Relaxed point defects in SrBi2S4 (Pnma)

Each is one defect in a periodic cell, named by the atoms that it adds and removes. Nearby atoms may have rearranged, and its site needn't be the most stable one. Unless it was free, the lattice is the bulk crystal's, which may come from another functional.

Pb in place of one Bi atom (Bi23PbS48Sr12, charge -1), loosely relaxed in r2SCAN:
84
Lattice="11.6631 0 0 0 12.3719 0 0 0 14.7067" pbc="T T T"
S 3.93 1.031 0.212
S 3.876 5.147 0.162
S 3.877 9.282 0.164
S 0.665 5.161 1.302
S 0.665 9.276 1.302
S 0.613 1.037 1.403
Bi 10.42 3.098 1.424
Bi 10.415 7.214 1.45
Bi 10.416 11.339 1.428
Bi 6.624 1.028 1.607
Bi 6.597 5.15 1.598
Bi 6.593 9.28 1.597
Sr 2.737 3.085 2.256
Sr 2.745 7.213 2.257
Sr 2.735 11.342 2.257
S 8.923 1.029 2.891
S 8.913 5.165 2.875
S 8.913 9.267 2.872
S 5.71 3.104 3.167
S 5.707 7.219 3.159
S 5.707 11.336 3.165
S 11.537 3.114 4.227
S 11.554 7.22 4.201
S 11.54 11.325 4.227
S 3.07 1.032 4.471
S 3.065 5.15 4.476
S 3.067 9.28 4.477
Sr 8.562 3.092 5.073
Sr 8.567 7.213 5.079
Sr 8.562 11.333 5.073
Bi 0.761 1.038 5.756
Bi 0.758 5.16 5.771
Bi 0.76 9.286 5.772
Bi 4.57 3.094 5.894
Bi 4.564 7.217 5.885
Bi 4.57 11.346 5.895
S 6.473 1.031 6.062
S 6.471 5.153 6.055
S 6.47 9.282 6.057
S 9.676 1.033 7.179
S 9.675 5.189 7.168
S 9.676 9.246 7.167
S 1.98 3.087 7.518
S 1.988 7.216 7.526
S 1.979 11.345 7.519
S 5.192 3.094 8.643
S 5.206 7.218 8.634
S 5.191 11.338 8.643
Bi 7.085 1.029 8.823
Bi 7.104 5.155 8.803
Bi 7.109 9.276 8.804
Bi 10.898 3.072 8.934
Bi 10.892 7.213 8.936
Bi 10.897 11.348 8.935
Sr 3.079 1.036 9.643
Sr 3.103 5.172 9.602
Sr 3.099 9.27 9.604
S 8.592 3.091 10.23
S 8.593 7.216 10.227
S 8.592 11.345 10.231
S 0.072 1.028 10.454
S 0.116 5.146 10.499
S 0.116 9.283 10.497
S 5.956 1.03 11.54
S 5.97 5.162 11.545
S 5.969 9.267 11.543
S 2.77 3.16 11.782
S 2.748 7.218 11.804
S 2.771 11.279 11.78
Sr 8.968 1.034 12.449
Sr 8.906 5.167 12.462
Sr 8.903 9.271 12.46
Bi 5.051 3.108 13.087
Bi 5.043 7.219 13.096
Bi 5.049 11.332 13.083
Bi 1.222 5.126 13.228
Bi 1.22 9.306 13.233
Pb 1.357 1.027 13.333
S 10.951 3.187 13.419
S 11.001 7.216 13.405
S 10.948 11.239 13.42
S 7.776 3.076 14.557
S 7.793 7.221 14.556
S 7.778 11.357 14.559

Pb in place of one Bi atom (Bi23PbS48Sr12, charge +1), loosely relaxed in r2SCAN:
84
Lattice="11.6631 0 0 0 12.3719 0 0 0 14.7067" pbc="T T T"
S 3.836 5.155 0.135
S 3.869 9.286 0.156
S 4.007 1.016 0.258
S 0.606 5.083 1.191
S 0.654 9.256 1.296
S 0.634 0.984 1.415
Bi 10.417 7.16 1.358
Bi 10.445 11.299 1.395
Bi 6.594 1.028 1.6
Bi 6.607 5.109 1.589
Bi 6.623 9.257 1.609
Bi 10.38 3 1.77
Sr 2.744 7.187 2.235
Sr 2.741 3.061 2.257
Sr 2.779 11.327 2.27
S 8.903 5.107 2.89
S 8.936 9.244 2.851
S 8.927 1.023 2.961
S 5.731 7.174 3.149
S 5.693 3.093 3.165
S 5.768 11.345 3.183
S 11.499 3.111 4.233
S 11.519 7.235 4.218
S 11.561 11.295 4.218
S 3.076 1.002 4.501
S 3.054 5.15 4.467
S 3.101 9.265 4.457
Sr 8.494 7.175 4.977
Sr 8.52 3.077 5.139
Sr 8.576 11.339 5.059
Bi 0.808 9.308 5.723
Bi 0.784 0.968 5.817
Bi 0.783 5.236 5.757
Bi 4.546 3.084 5.899
Bi 4.576 7.218 5.91
Bi 4.61 11.346 5.866
S 6.435 5.144 6.046
S 6.467 1.025 6.069
S 6.544 9.244 6.065
S 9.691 1.047 7.243
S 9.61 5.211 7.152
S 9.746 9.572 7.293
S 2.01 7.161 7.486
S 1.937 11.395 7.544
S 1.934 3.026 7.564
S 5.196 3.096 8.629
S 5.162 7.267 8.645
S 5.167 11.329 8.635
Bi 7.099 1.042 8.806
Bi 7.107 5.178 8.784
Bi 7.033 9.295 8.837
Bi 10.816 3.244 8.856
Bi 10.907 7.246 8.945
Bi 10.8 11.274 8.969
Sr 3.126 5.151 9.566
Sr 3.069 9.273 9.589
Sr 3.191 1.06 9.681
S 8.517 3.159 10.163
S 8.596 7.226 10.201
S 8.545 11.347 10.281
S 0.135 5.249 10.423
S 0.114 9.238 10.496
S 11.497 1.673 11.055
S 5.891 1.031 11.517
S 5.938 9.249 11.541
S 5.991 5.18 11.55
S 2.853 3.157 11.817
S 2.772 7.179 11.813
S 2.743 11.272 11.765
Sr 8.922 5.151 12.418
Sr 8.788 0.98 12.509
Sr 8.897 9.248 12.468
S 11.079 2.849 12.736
Bi 5.136 3.135 13.079
Bi 5.073 7.209 13.123
Bi 5.047 11.298 13.099
Bi 1.396 5.175 13.157
Bi 1.215 9.299 13.265
Pb 1.53 0.942 13.431
S 11.016 7.192 13.374
S 10.973 11.235 13.408
S 7.926 3.099 14.538
S 7.737 11.326 14.549
S 7.807 7.199 14.552
